Relaxed point defects in Mg4V2O9 (P-3c1)

Each is one defect in a periodic cell, named by the atoms that it adds and removes. Nearby atoms may have rearranged, and its site needn't be the most stable one. Unless it was free, the lattice is the bulk crystal's, which may come from another functional.

Sc in place of one Mg atom (Mg31O72ScV16, charge +1), loosely relaxed in r2SCAN:
120
Lattice="10.0533 0 0 5.0266 8.7064 0 0 0 13.5818" pbc="T T T"
Mg 5.024 2.893 0.243
Mg 10.052 2.902 0.244
Mg 7.545 7.255 0.245
Mg 12.56 7.259 0.243
O 3.429 0.132 1.166
O 8.461 0.124 1.173
O 0.904 1.311 1.177
O 5.937 1.314 1.165
O 3.2 2.912 1.173
O 8.222 2.912 1.178
O 5.938 4.486 1.166
O 10.975 4.48 1.18
O 3.427 5.671 1.166
O 8.441 5.665 1.176
O 5.709 7.254 1.169
O 10.735 7.257 1.165
V 2.525 4.365 1.938
V 7.517 4.355 1.94
V 5.029 8.691 1.938
V 10.051 8.704 1.955
Mg 2.532 1.422 2.583
Mg 7.505 1.446 2.582
Mg 5.025 5.806 2.603
Mg 10.065 5.832 2.583
O 1.397 0.004 3.399
O 4.321 1.232 3.386
O 9.295 1.219 3.384
O 1.834 3.086 3.387
O 6.844 3.137 3.396
O 3.941 4.354 3.399
O 8.974 4.398 3.393
O 6.822 5.591 3.401
O 11.862 5.564 3.398
O 4.312 7.467 3.404
O 9.34 7.479 3.385
O 11.47 8.701 3.386
Mg 5.032 2.888 4.178
Sc 10.054 2.9 4.163
Mg 7.551 7.267 4.177
Mg 12.55 7.259 4.179
V 5.027 -0.001 4.824
V 2.57 4.378 4.833
V 7.492 4.388 4.834
V 5.021 8.638 4.832
O 5.709 1.45 5.609
O 10.719 1.419 5.625
O 3.433 3.04 5.615
O 8.435 3.062 5.627
O 5.933 4.229 5.63
O 11.002 4.219 5.626
O 8.215 5.805 5.615
O 13.264 5.807 5.631
O 5.937 7.372 5.633
O 10.967 7.388 5.608
O 8.456 8.571 5.609
O 13.485 8.565 5.616
Mg 2.512 1.446 6.531
Mg 7.537 1.45 6.532
Mg 10.057 5.803 6.533
Mg 5.027 5.801 6.581
Mg 5.023 2.89 7.082
Mg 10.052 2.898 7.127
Mg 7.55 7.257 7.085
Mg 12.559 7.261 7.084
O 1.588 0.131 7.964
O 6.617 0.138 7.963
O 4.109 1.306 7.962
O 9.133 1.306 7.968
O 1.838 2.9 7.967
O 6.859 2.908 7.964
O 4.111 4.481 7.973
O 9.132 4.492 7.967
O 6.628 5.67 7.973
O 11.657 5.662 7.963
O 4.34 7.254 7.974
O 9.379 7.255 7.964
V 2.514 4.352 8.763
V 7.537 4.351 8.763
V 5.025 8.701 8.764
V 10.051 8.705 8.759
Mg 2.512 1.448 9.402
Mg 7.538 1.448 9.403
Mg 5.026 5.801 9.417
Mg 10.052 5.803 9.403
O 8.632 0 10.189
O 5.735 1.23 10.183
O 10.762 1.23 10.186
O 3.223 3.118 10.188
O 8.252 3.119 10.184
O 6.12 4.351 10.188
O 11.144 4.351 10.185
O 3.222 5.582 10.186
O 8.251 5.582 10.189
O 5.738 7.473 10.186
O 10.765 7.472 10.184
O 8.632 8.704 10.183
Mg 5.027 2.9 10.966
Mg 10.053 2.901 10.969
Mg 7.54 7.255 10.967
Mg 12.566 7.253 10.966
V 10.05 0.002 11.612
V 2.512 4.349 11.611
V 7.542 4.355 11.611
V 10.053 8.705 11.608
O 4.346 1.446 12.402
O 9.371 1.447 12.408
O 6.628 3.042 12.405
O 11.652 3.039 12.408
O 4.106 4.215 12.404
O 9.134 4.217 12.408
O 6.86 5.8 12.406
O 11.886 5.797 12.405
O 9.14 7.393 12.403
O 14.165 7.393 12.404
O 6.617 8.57 12.405
O 11.646 8.57 12.402
Mg 2.514 1.447 13.286
Mg 7.536 1.451 13.287
Mg 5.025 5.803 13.278
Mg 10.054 5.806 13.288

Sc in place of one Mg atom (Mg31O72ScV16, charge -1, atomic moments summing to 1.9 μB), relaxed in r2SCAN:
120
Lattice="10.0533 0 0 5.0266 8.7064 0 0 0 13.5818" pbc="T T T"
Mg 5.032 2.913 0.27
Mg 7.525 7.246 0.269
Mg 12.578 7.245 0.274
Sc 10.048 2.903 0.353
O 5.728 7.228 1.15
O 3.44 0.111 1.172
O 8.452 0.139 1.152
O 0.959 1.324 1.172
O 5.918 1.311 1.175
O 3.199 2.892 1.152
O 8.199 2.865 1.168
O 5.907 4.477 1.157
O 10.943 4.517 1.17
O 3.441 5.705 1.155
O 8.462 5.669 1.154
O 10.746 7.271 1.172
V 2.599 4.34 2.011
V 7.504 4.43 2.012
V 15.036 8.638 2.009
V 10.052 8.701 1.967
Mg 2.495 1.443 2.595
Mg 7.545 1.47 2.597
Mg 5.024 5.804 2.558
Mg 10.073 5.787 2.597
O 6.456 0.005 3.398
O 4.304 1.233 3.399
O 9.334 1.238 3.43
O 1.808 3.112 3.427
O 6.829 3.122 3.422
O 3.954 4.358 3.385
O 8.969 4.358 3.428
O 6.813 5.599 3.38
O 11.859 5.586 3.419
O 4.315 7.46 3.386
O 9.347 7.462 3.398
O 6.447 8.703 3.414
Mg 5.023 2.904 4.194
Mg 10.058 2.903 4.202
Mg 7.541 7.249 4.192
Mg 12.573 7.258 4.193
V 10.066 0.03 4.826
V 7.561 4.32 4.826
V 12.537 4.353 4.825
V 10.055 8.705 4.815
O 5.71 1.441 5.619
O 10.744 1.459 5.644
O 3.433 3.045 5.623
O 8.462 3.027 5.648
O 5.948 4.219 5.618
O 10.961 4.216 5.646
O 8.213 5.8 5.619
O 13.251 5.804 5.619
O 5.939 7.393 5.617
O 10.962 7.393 5.619
O 8.465 8.575 5.619
O 13.491 8.568 5.623
Mg 7.539 1.439 6.521
Mg 2.527 1.458 6.517
Mg 5.029 5.804 6.495
Mg 10.043 5.808 6.516
Mg 5.032 2.914 7.048
Mg 12.577 7.244 7.047
Mg 7.53 7.25 7.046
Mg 10.058 2.903 7.067
O 1.597 0.13 7.966
O 6.622 0.124 7.961
O 4.123 1.316 7.962
O 9.14 1.315 7.961
O 1.836 2.9 7.965
O 6.858 2.902 7.968
O 4.108 4.49 7.964
O 9.14 4.488 7.96
O 6.626 5.664 7.963
O 11.657 5.668 7.966
O 4.35 7.26 7.966
O 9.367 7.261 7.962
V 10.051 0.007 8.753
V 2.515 4.348 8.754
V 7.548 4.356 8.755
V 10.055 8.705 8.751
Mg 2.513 1.449 9.394
Mg 7.538 1.452 9.394
Mg 5.028 5.804 9.386
Mg 10.056 5.802 9.391
O 5.738 1.231 10.178
O 10.762 1.233 10.171
O 3.234 3.116 10.172
O 8.254 3.118 10.176
O 6.115 4.353 10.187
O 11.147 4.352 10.177
O 3.228 5.587 10.184
O 8.251 5.588 10.169
O 5.742 7.467 10.187
O 10.767 7.468 10.18
O 8.63 8.703 10.179
O 13.655 8.703 10.173
Mg 5.027 2.898 10.973
Mg 10.054 2.904 10.96
Mg 7.545 7.25 10.97
Mg 12.567 7.259 10.97
V 2.524 4.367 11.602
V 7.517 4.351 11.6
V 5.035 8.686 11.601
V 10.052 8.703 11.606
O 4.349 1.441 12.399
O 9.361 1.442 12.39
O 6.621 3.03 12.4
O 11.661 3.024 12.391
O 4.109 4.221 12.391
O 9.146 4.223 12.393
O 6.854 5.797 12.393
O 11.887 5.801 12.397
O 9.138 7.393 12.398
O 14.171 7.39 12.391
O 6.623 8.573 12.394
O 11.643 8.565 12.398
Mg 2.529 1.436 13.324
Mg 7.516 1.441 13.321
Mg 5.025 5.8 13.345
Mg 10.059 5.82 13.32

Sc in place of one Mg atom (Mg31O72ScV16, atomic moments summing to 1 μB), loosely relaxed in r2SCAN:
120
Lattice="10.0533 0 0 5.0266 8.7064 0 0 0 13.5818" pbc="T T T"
Mg 5.024 2.897 0.252
Mg 10.055 2.901 0.253
Mg 7.545 7.255 0.253
Mg 12.565 7.26 0.255
O 3.431 0.13 1.165
O 8.456 0.125 1.171
O 0.913 1.318 1.17
O 5.939 1.317 1.162
O 3.201 2.912 1.165
O 8.223 2.91 1.168
O 5.936 4.484 1.165
O 10.969 4.481 1.176
O 3.435 5.677 1.159
O 8.446 5.672 1.171
O 5.711 7.251 1.156
O 10.735 7.259 1.16
V 2.528 4.37 1.946
V 7.524 4.353 1.946
V 5.04 8.689 1.945
V 5.029 0 1.96
Mg 2.531 1.426 2.577
Mg 7.51 1.442 2.577
Mg 5.025 5.805 2.595
Mg 10.064 5.83 2.578
O 1.403 0.001 3.388
O 4.319 1.234 3.384
O 9.296 1.223 3.382
O 1.835 3.087 3.389
O 6.841 3.132 3.394
O 3.944 4.353 3.395
O 8.974 4.394 3.386
O 6.818 5.594 3.401
O 11.856 5.571 3.393
O 4.312 7.463 3.401
O 9.338 7.478 3.387
O 11.47 8.697 3.383
Mg 5.03 2.889 4.185
Sc 10.056 2.895 4.177
Mg 7.545 7.266 4.185
Mg 12.554 7.255 4.189
V 2.57 4.371 4.825
V 7.487 4.388 4.826
V 5.014 8.629 4.825
V 10.051 8.702 4.821
O 5.712 1.448 5.608
O 10.725 1.43 5.628
O 3.438 3.035 5.628
O 8.434 3.062 5.637
O 5.924 4.227 5.634
O 10.987 4.222 5.63
O 8.22 5.811 5.618
O 13.27 5.81 5.633
O 5.942 7.371 5.645
O 10.96 7.388 5.615
O 8.452 8.575 5.611
O 13.462 8.565 5.623
Mg 2.504 1.45 6.519
Mg 7.54 1.451 6.522
Mg 10.055 5.799 6.523
Mg 5.024 5.802 6.569
Mg 5.021 2.892 7.069
Mg 10.054 2.897 7.108
Mg 7.547 7.254 7.07
Mg 12.564 7.261 7.066
O 1.593 0.129 7.967
O 6.618 0.135 7.967
O 4.11 1.306 7.964
O 9.135 1.308 7.971
O 1.836 2.901 7.973
O 6.854 2.905 7.967
O 4.114 4.482 7.977
O 9.135 4.489 7.971
O 6.628 5.669 7.974
O 11.657 5.666 7.964
O 4.339 7.254 7.979
O 9.375 7.254 7.967
V 7.537 4.351 8.76
V 12.567 4.356 8.76
V 5.027 8.704 8.76
V 10.052 8.705 8.755
Mg 7.538 1.448 9.399
Mg 2.512 1.45 9.398
Mg 5.025 5.802 9.412
Mg 10.052 5.803 9.399
O 8.63 0 10.191
O 5.735 1.23 10.183
O 10.763 1.231 10.184
O 3.224 3.117 10.19
O 8.252 3.117 10.186
O 6.119 4.351 10.189
O 11.144 4.352 10.186
O 8.25 5.583 10.189
O 13.275 5.583 10.186
O 5.739 7.471 10.189
O 10.764 7.47 10.186
O 8.631 8.705 10.185
Mg 5.026 2.9 10.971
Mg 10.053 2.901 10.972
Mg 7.54 7.255 10.971
Mg 12.565 7.253 10.971
V 10.05 0 11.612
V 2.512 4.349 11.612
V 7.54 4.353 11.613
V 10.052 8.704 11.611
O 4.344 1.444 12.403
O 9.371 1.448 12.406
O 6.627 3.037 12.405
O 11.651 3.037 12.405
O 4.11 4.217 12.402
O 9.136 4.218 12.405
O 6.859 5.799 12.405
O 11.885 5.798 12.406
O 9.14 7.39 12.403
O 14.164 7.391 12.403
O 6.621 8.572 12.403
O 11.647 8.572 12.401
Mg 2.512 1.45 13.3
Mg 7.54 1.448 13.3
Mg 5.025 5.803 13.291
Mg 10.055 5.801 13.301

Sc in place of one Mg atom (Mg31O72ScV16, charge +1), relaxed in HSE06:
120
Lattice="10.0533 0 0 5.0266 8.7064 0 0 0 13.5818" pbc="T T T"
Mg 5.024 2.894 0.247
Mg 10.052 2.902 0.242
Mg 7.545 7.256 0.25
Mg 12.56 7.258 0.248
O 3.444 0.133 1.175
O 8.477 0.122 1.181
O 0.895 1.301 1.184
O 5.931 1.301 1.174
O 3.194 2.927 1.182
O 8.218 2.924 1.186
O 5.954 4.486 1.176
O 10.989 4.478 1.185
O 3.419 5.657 1.177
O 8.432 5.654 1.184
O 5.702 7.268 1.179
O 10.728 7.269 1.174
V 2.52 4.363 1.941
V 7.522 4.352 1.941
V 5.031 8.695 1.941
V 10.052 8.704 1.954
Mg 2.533 1.422 2.6
Mg 7.504 1.445 2.599
Mg 5.025 5.804 2.625
Mg 10.065 5.833 2.6
O 1.389 0.004 3.398
O 4.326 1.221 3.387
O 9.304 1.225 3.386
O 1.826 3.092 3.388
O 6.851 3.145 3.397
O 3.929 4.352 3.405
O 8.974 4.387 3.391
O 6.828 5.58 3.406
O 11.865 5.555 3.398
O 4.318 7.477 3.409
O 9.346 7.488 3.387
O 11.459 8.7 3.386
Mg 5.034 2.885 4.159
Sc 10.053 2.9 4.159
Mg 7.551 7.268 4.159
Mg 12.547 7.258 4.16
V 2.57 4.378 4.834
V 7.491 4.389 4.835
V 5.02 8.64 4.834
V 10.053 8.705 4.826
O 5.702 1.436 5.601
O 10.712 1.417 5.607
O 3.426 3.054 5.607
O 8.436 3.069 5.609
O 5.948 4.231 5.624
O 11.008 4.215 5.608
O 8.206 5.792 5.609
O 13.258 5.791 5.625
O 5.926 7.385 5.626
O 10.958 7.4 5.6
O 8.47 8.572 5.601
O 13.499 8.563 5.609
Mg 2.508 1.446 6.523
Mg 7.538 1.453 6.526
Mg 10.058 5.801 6.526
Mg 5.027 5.801 6.583
Mg 5.022 2.888 7.089
Mg 10.053 2.899 7.135
Mg 7.552 7.257 7.091
Mg 12.558 7.263 7.091
O 1.573 0.13 7.969
O 6.603 0.14 7.969
O 4.115 1.293 7.968
O 9.141 1.295 7.974
O 1.846 2.913 7.973
O 6.866 2.922 7.969
O 4.097 4.48 7.979
O 9.118 4.492 7.973
O 11.666 5.649 7.969
O 6.636 5.659 7.98
O 4.347 7.267 7.979
O 9.388 7.267 7.969
V 2.514 4.352 8.76
V 7.537 4.351 8.761
V 5.025 8.702 8.761
V 10.052 8.705 8.756
Mg 2.512 1.448 9.419
Mg 7.538 1.448 9.42
Mg 5.026 5.802 9.435
Mg 10.052 5.803 9.42
O 8.642 -0.001 10.189
O 5.73 1.22 10.182
O 10.756 1.221 10.184
O 3.218 3.128 10.188
O 8.246 3.129 10.183
O 6.131 4.351 10.187
O 11.156 4.351 10.183
O 8.245 5.573 10.188
O 13.269 5.572 10.186
O 5.732 7.484 10.186
O 10.759 7.482 10.183
O 8.643 8.704 10.182
Mg 5.027 2.9 10.948
Mg 10.053 2.901 10.949
Mg 7.54 7.256 10.949
Mg 12.565 7.253 10.948
V 10.05 0.001 11.613
V 2.513 4.349 11.613
V 7.542 4.355 11.613
V 10.053 8.705 11.609
O 4.353 1.433 12.395
O 9.377 1.435 12.4
O 11.66 3.049 12.4
O 6.635 3.054 12.399
O 4.092 4.216 12.398
O 9.121 4.218 12.4
O 6.866 5.788 12.399
O 11.893 5.784 12.399
O 9.146 7.406 12.396
O 14.173 7.405 12.398
O 6.602 8.57 12.399
O 11.632 8.569 12.396
Mg 2.515 1.447 13.28
Mg 7.535 1.449 13.281
Mg 5.025 5.803 13.274
Mg 10.052 5.807 13.281

Sc in place of one Mg atom (Mg31O72ScV16, atomic moments summing to 0.9 μB), loosely relaxed in HSE06:
120
Lattice="10.0533 0 0 5.0266 8.7064 0 0 0 13.5818" pbc="T T T"
Mg 5.028 2.892 0.254
Mg 10.058 2.895 0.251
Mg 7.548 7.254 0.258
Mg 12.568 7.262 0.265
O 3.449 0.134 1.164
O 8.479 0.128 1.176
O 0.904 1.299 1.168
O 5.935 1.301 1.172
O 3.197 2.929 1.178
O 8.222 2.922 1.177
O 5.96 4.48 1.177
O 10.989 4.482 1.181
O 3.422 5.651 1.166
O 8.438 5.652 1.184
O 5.703 7.254 1.157
O 10.729 7.265 1.175
V 7.532 4.344 1.949
V 12.573 4.367 1.944
V 5.047 8.681 1.949
V 10.053 8.705 1.958
Mg 2.53 1.431 2.59
Mg 7.517 1.434 2.603
Mg 5.028 5.799 2.616
Mg 10.065 5.828 2.616
O 1.408 0 3.351
O 4.318 1.226 3.376
O 9.313 1.218 3.378
O 1.824 3.105 3.376
O 6.846 3.136 3.388
O 3.934 4.351 3.397
O 8.974 4.371 3.391
O 6.831 5.578 3.401
O 11.879 5.576 3.391
O 9.33 7.487 3.382
O 14.352 7.458 3.37
O 11.445 8.701 3.38
Mg 5.032 2.883 4.157
Sc 10.071 2.861 4.2
Mg 7.533 7.272 4.167
Mg 12.56 7.291 4.192
V 2.571 4.389 4.831
V 7.497 4.393 4.832
V 5.019 8.598 4.797
V 10.04 8.704 4.826
O 5.689 1.438 5.599
O 3.427 3.06 5.604
O 8.414 3.079 5.612
O 5.947 4.233 5.619
O 11.016 4.257 5.602
O 8.22 5.788 5.608
O 13.271 5.781 5.627
O 5.971 7.366 5.647
O 10.911 7.388 5.598
O 13.395 8.541 5.633
O 8.46 8.588 5.597
O 10.703 1.515 5.66
Mg 7.555 1.422 6.487
Mg 2.462 1.459 6.488
Mg 10.053 5.798 6.537
Mg 5.04 5.823 6.567
Mg 5.018 2.887 7.072
Mg 10.062 2.858 7.11
Mg 7.529 7.27 7.068
Mg 12.582 7.302 7.051
O 1.573 0.137 7.988
O 6.582 0.136 7.983
O 4.106 1.298 7.966
O 9.131 1.288 8.005
O 1.848 2.935 7.987
O 6.863 2.918 7.968
O 4.105 4.483 7.979
O 9.131 4.472 7.974
O 6.649 5.653 7.985
O 11.678 5.675 7.97
O 4.356 7.261 7.997
O 9.366 7.265 7.974
V 5.009 0 8.753
V 7.545 4.341 8.754
V 12.572 4.371 8.755
V 5.025 8.702 8.762
Mg 7.533 1.442 9.418
Mg 2.51 1.457 9.415
Mg 5.033 5.801 9.432
Mg 10.052 5.805 9.418
O 3.61 0.003 10.189
O 0.708 1.222 10.196
O 5.726 1.223 10.186
O 3.222 3.131 10.193
O 8.247 3.122 10.185
O 6.132 4.347 10.189
O 11.157 4.358 10.188
O 3.223 5.576 10.191
O 8.249 5.571 10.191
O 5.733 7.478 10.2
O 10.755 7.48 10.19
O 13.665 8.705 10.203
Mg 5.028 2.9 10.953
Mg 10.056 2.902 10.95
Mg 7.542 7.254 10.952
Mg 12.563 7.253 10.955
V 2.517 4.348 11.611
V 7.544 4.351 11.611
V 10.054 8.704 11.609
V 15.077 8.704 11.615
O 4.351 1.433 12.397
O 9.38 1.436 12.402
O 6.641 3.047 12.4
O 11.664 3.049 12.4
O 4.098 4.218 12.4
O 9.124 4.218 12.4
O 6.868 5.782 12.399
O 11.894 5.783 12.401
O 9.148 7.402 12.398
O 14.171 7.403 12.403
O 6.606 8.566 12.402
O 11.631 8.57 12.4
Mg 2.511 1.443 13.288
Mg 7.545 1.442 13.294
Mg 5.029 5.806 13.282
Mg 10.056 5.805 13.293

N in place of one O atom (Mg32NO71V16, charge +3), loosely relaxed in r2SCAN:
120
Lattice="10.0533 0 0 5.0266 8.7064 0 0 0 13.5818" pbc="T T T"
Mg 12.555 7.242 0.34
Mg 7.586 7.29 0.313
Mg 5.013 2.928 0.375
Mg 10.108 3.053 0.481
O 8.466 0.176 1.083
O 0.87 1.359 1.14
O 8.214 2.909 1.149
O 3.417 0.181 1.178
O 5.927 1.338 1.199
O 3.172 2.939 1.196
O 5.958 4.515 1.201
O 11.015 4.601 1.214
O 3.467 5.698 1.191
O 8.462 5.673 1.155
O 5.736 7.29 1.156
O 10.719 7.297 1.183
V 10.035 0.002 1.94
V 4.993 0.015 1.984
V 2.558 4.405 2.012
V 7.57 4.369 1.975
Mg 2.501 1.491 2.625
Mg 7.529 1.477 2.604
Mg 5.055 5.83 2.633
Mg 10.074 5.837 2.623
O 14.352 7.52 3.328
O 1.412 0.027 3.371
O 6.449 0.035 3.417
O 4.311 1.265 3.397
O 9.338 1.259 3.384
O 6.836 3.147 3.413
O 11.861 3.158 3.422
O 3.945 4.392 3.405
O 8.973 4.369 3.36
O 6.846 5.607 3.401
O 11.87 5.619 3.426
O 9.35 7.505 3.379
Mg 7.549 7.29 4.142
Mg 5.023 2.929 4.184
Mg 10.047 2.933 4.17
Mg 12.582 7.291 4.188
V 5.055 0.041 4.811
V 10.072 0.053 4.791
V 7.524 4.374 4.81
V 12.554 4.384 4.837
O 5.697 1.491 5.629
O 10.743 1.477 5.611
O 3.443 3.093 5.63
O 8.465 3.069 5.607
O 5.963 4.245 5.645
O 10.971 4.239 5.634
O 8.231 5.821 5.596
O 13.24 5.839 5.632
O 5.929 7.411 5.579
O 10.971 7.433 5.617
O 8.463 8.6 5.582
O 13.512 8.587 5.607
Mg 2.55 1.491 6.444
Mg 7.545 1.465 6.404
Mg 10.061 5.837 6.447
Mg 5.006 5.832 6.455
Mg 7.574 7.294 6.918
Mg 10.065 2.934 7.005
Mg 12.571 7.28 7.043
Mg 5.022 2.913 7.057
O 1.612 0.141 7.873
O 6.599 0.136 7.947
O 6.62 5.766 7.944
O 9.348 7.215 7.937
O 4.122 1.298 7.971
O 9.153 1.339 7.973
O 1.845 2.904 7.975
O 6.89 2.949 8.003
O 4.14 4.509 8.01
O 9.115 4.459 7.982
O 11.679 5.663 7.952
O 4.311 7.333 8.089
V 0.097 0.088 8.666
V 12.558 4.352 8.746
V 7.49 4.477 8.662
V 10.022 8.645 8.735
Mg 7.397 1.438 9.247
Mg 10.094 5.78 9.336
Mg 2.592 1.46 9.38
Mg 4.993 5.758 9.399
O 0.732 1.144 10.144
O 10.738 7.448 10.147
O 8.593 8.647 10.146
O 5.697 1.2 10.213
O 3.234 3.121 10.219
O 6.279 4.214 10.172
O 11.196 4.4 10.156
O 8.343 5.304 10.203
O 5.795 7.393 10.203
O 3.26 5.592 10.259
O 8.434 0.126 10.431
O 8.471 2.343 10.7
Mg 10.295 2.94 10.95
Mg 7.677 7.119 10.934
Mg 5.026 2.871 11.011
Mg 12.457 7.182 11.056
N 8.585 1.144 11.432
V 5.192 8.49 11.516
V 4.99 0.016 11.613
V 2.588 4.361 11.648
V 7.531 4.326 11.748
O 4.327 1.434 12.421
O 11.638 3.024 12.41
O 4.143 4.218 12.445
O 9.148 4.157 12.446
O 6.861 5.772 12.412
O 11.899 5.766 12.442
O 9.088 7.351 12.372
O 14.206 7.389 12.406
O 6.625 8.613 12.442
O 6.584 3.047 12.469
O 11.543 8.469 12.453
Mg 7.397 1.388 13.344
Mg 10.062 5.846 13.328
Mg 2.51 1.498 13.37
Mg 5.035 5.807 13.402

N in place of one O atom (Mg32NO71V16, atomic moments summing to 0.7 μB), loosely relaxed in r2SCAN:
120
Lattice="10.0533 0 0 5.0266 8.7064 0 0 0 13.5818" pbc="T T T"
Mg 5.034 2.914 0.262
Mg 10.054 2.92 0.256
Mg 7.542 7.262 0.27
Mg 12.569 7.268 0.277
O 0.919 1.332 1.144
O 3.433 0.141 1.166
O 8.401 0.15 1.192
O 5.922 1.324 1.178
O 3.202 2.923 1.155
O 8.22 2.92 1.168
O 5.948 4.498 1.179
O 10.974 4.494 1.172
O 3.427 5.673 1.172
O 8.453 5.672 1.175
O 5.712 7.281 1.173
O 10.731 7.261 1.172
V 10.043 0.039 1.935
V 5.03 -0.001 1.965
V 7.545 4.357 1.967
V 12.569 4.364 1.964
Mg 2.56 1.48 2.538
Mg 7.532 1.447 2.61
Mg 5.036 5.803 2.606
Mg 10.054 5.803 2.608
O 4.306 1.23 3.398
O 9.328 1.253 3.386
O 1.805 3.099 3.383
O 6.825 3.125 3.395
O 3.934 4.348 3.39
O 8.96 4.353 3.396
O 6.833 5.599 3.408
O 11.855 5.581 3.395
O 4.327 7.45 3.402
O 9.338 7.47 3.393
N 6.35 8.688 3.401
O 11.461 8.703 3.394
Mg 5.024 2.898 4.182
Mg 10.056 2.897 4.175
Mg 12.571 7.26 4.181
Mg 7.589 7.217 4.25
V 2.517 4.346 4.822
V 7.54 4.338 4.825
V 10.057 8.7 4.824
V 5.03 8.67 4.863
O 5.704 1.441 5.615
O 10.748 1.429 5.611
O 3.426 3.031 5.614
O 8.455 3.029 5.615
O 5.948 4.208 5.621
O 10.975 4.209 5.61
O 8.226 5.779 5.634
O 13.249 5.782 5.62
O 10.95 7.378 5.611
O 8.462 8.561 5.626
O 13.431 8.551 5.594
O 5.943 7.372 5.662
Mg 2.522 1.442 6.526
Mg 7.544 1.432 6.505
Mg 5.027 5.782 6.537
Mg 10.059 5.791 6.528
Mg 12.572 7.254 7.049
Mg 5.032 2.892 7.061
Mg 10.057 2.89 7.055
Mg 7.542 7.243 7.092
O 1.597 0.13 7.975
O 6.62 0.126 7.963
O 4.116 1.309 7.964
O 9.145 1.302 7.958
O 1.834 2.901 7.962
O 6.864 2.898 7.964
O 4.111 4.477 7.969
O 9.141 4.476 7.967
O 6.63 5.654 7.978
O 11.662 5.663 7.961
O 4.347 7.252 7.969
O 9.377 7.251 7.973
V 2.512 4.347 8.755
V 7.549 4.338 8.76
V 5.026 8.698 8.759
V 10.057 8.705 8.758
Mg 2.514 1.448 9.402
Mg 7.545 1.446 9.393
Mg 5.031 5.797 9.405
Mg 10.056 5.805 9.401
O 8.635 -0.001 10.185
O 0.711 1.233 10.186
O 5.742 1.229 10.179
O 3.229 3.118 10.186
O 8.255 3.116 10.183
O 6.124 4.348 10.193
O 11.15 4.355 10.179
O 3.227 5.585 10.187
O 8.255 5.583 10.191
O 5.74 7.469 10.187
O 10.769 7.472 10.191
O 8.634 8.705 10.187
Mg 5.031 2.897 10.971
Mg 10.058 2.906 10.968
Mg 7.542 7.256 10.972
Mg 12.572 7.257 10.976
V 10.055 0.007 11.613
V 2.523 4.363 11.612
V 7.54 4.36 11.618
V 10.056 8.705 11.614
O 4.351 1.452 12.399
O 9.374 1.451 12.407
O 6.636 3.041 12.409
O 11.657 3.048 12.397
O 4.115 4.227 12.405
O 9.139 4.224 12.404
O 6.86 5.803 12.411
O 11.889 5.804 12.406
O 9.142 7.396 12.408
O 14.17 7.402 12.41
O 6.624 8.575 12.399
O 11.647 8.575 12.406
Mg 7.543 1.449 13.319
Mg 2.518 1.46 13.283
Mg 5.029 5.817 13.315
Mg 10.057 5.811 13.31

N in place of one O atom (Mg32NO71V16, charge +2, atomic moments summing to 0.7 μB), loosely relaxed in r2SCAN:
120
Lattice="10.0533 0 0 5.0266 8.7064 0 0 0 13.5818" pbc="T T T"
Mg 5 2.885 0.338
Mg 7.587 7.232 0.294
Mg 12.556 7.203 0.333
Mg 10.088 3.024 0.412
O 8.465 0.136 1.107
O 0.86 1.33 1.114
O 8.471 5.633 1.145
O 3.414 0.142 1.181
O 5.918 1.318 1.213
O 3.166 2.9 1.182
O 8.219 2.876 1.153
O 5.955 4.468 1.186
O 11.007 4.559 1.195
O 3.465 5.656 1.189
O 5.73 7.26 1.156
O 10.719 7.266 1.177
V 5.023 8.686 1.942
V 7.561 4.343 1.969
V 2.542 4.36 1.999
V 10.021 8.682 1.983
Mg 7.533 1.449 2.616
Mg 2.51 1.465 2.62
Mg 5.045 5.81 2.621
Mg 10.072 5.809 2.609
O 1.415 0.008 3.36
O 6.448 0.01 3.414
O 4.309 1.243 3.41
O 9.346 1.241 3.385
O 1.812 3.137 3.4
O 6.84 3.127 3.405
O 8.975 4.345 3.36
O 3.945 4.37 3.401
O 6.85 5.592 3.376
O 11.871 5.602 3.419
O 9.351 7.479 3.376
O 14.356 7.496 3.353
Mg 7.548 7.272 4.149
Mg 5.029 2.914 4.182
Mg 10.062 2.915 4.173
Mg 12.576 7.277 4.193
V 5.054 0.036 4.82
V 10.058 0.037 4.802
V 7.542 4.356 4.812
V 12.577 4.392 4.835
O 5.702 1.476 5.632
O 10.752 1.464 5.612
O 3.449 3.082 5.619
O 8.473 3.053 5.608
O 5.964 4.241 5.613
O 10.989 4.23 5.617
O 8.243 5.811 5.582
O 13.257 5.836 5.634
O 5.932 7.406 5.587
O 10.983 7.425 5.622
O 8.469 8.578 5.59
O 13.506 8.602 5.626
Mg 2.564 1.484 6.453
Mg 7.533 1.486 6.487
Mg 5.037 5.822 6.492
Mg 10.074 5.825 6.463
Mg 10.078 2.936 7.024
Mg 7.582 7.237 6.96
Mg 5.035 2.934 7.068
Mg 12.568 7.302 7.061
O 1.646 0.142 7.865
O 6.872 2.949 7.949
O 9.145 4.507 7.925
O 11.665 5.687 7.948
O 9.385 7.27 7.931
O 6.641 0.168 8.005
O 4.129 1.327 7.971
O 9.176 1.336 8.022
O 1.842 2.912 7.986
O 4.106 4.517 7.972
O 6.625 5.711 7.953
O 4.32 7.347 8.074
V 0.144 0.076 8.664
V 7.573 4.421 8.729
V 12.552 4.39 8.748
V 10.036 8.689 8.751
Mg 7.416 1.56 9.331
Mg 2.574 1.489 9.394
Mg 5.009 5.752 9.373
Mg 10.077 5.818 9.359
O 8.288 5.551 10.134
O 5.762 7.439 10.146
O 0.701 1.145 10.172
O 5.698 1.238 10.233
O 3.22 3.133 10.219
O 8.256 3.118 10.171
O 6.127 4.341 10.19
O 11.155 4.375 10.16
O 13.279 5.599 10.205
O 10.768 7.483 10.165
O 8.608 8.687 10.156
O 8.406 0.322 10.646
Mg 10.077 2.939 10.889
Mg 5.01 2.915 11.005
Mg 7.664 7.172 10.962
Mg 12.469 7.167 11.067
V 5.021 0.026 11.625
V 2.511 4.298 11.627
V 7.52 4.278 11.606
V 5.227 8.402 11.575
N 8.833 0.982 11.735
O 4.325 1.435 12.435
O 6.59 3.027 12.43
O 11.576 2.977 12.381
O 9.13 4.108 12.405
O 4.076 4.184 12.441
O 11.874 5.748 12.421
O 6.886 5.774 12.369
O 14.222 7.273 12.389
O 9.134 7.369 12.382
O 6.688 8.549 12.444
O 11.583 8.497 12.471
Mg 10.037 5.792 13.281
Mg 7.408 1.426 13.388
Mg 2.507 1.471 13.36
Mg 5.072 5.723 13.361
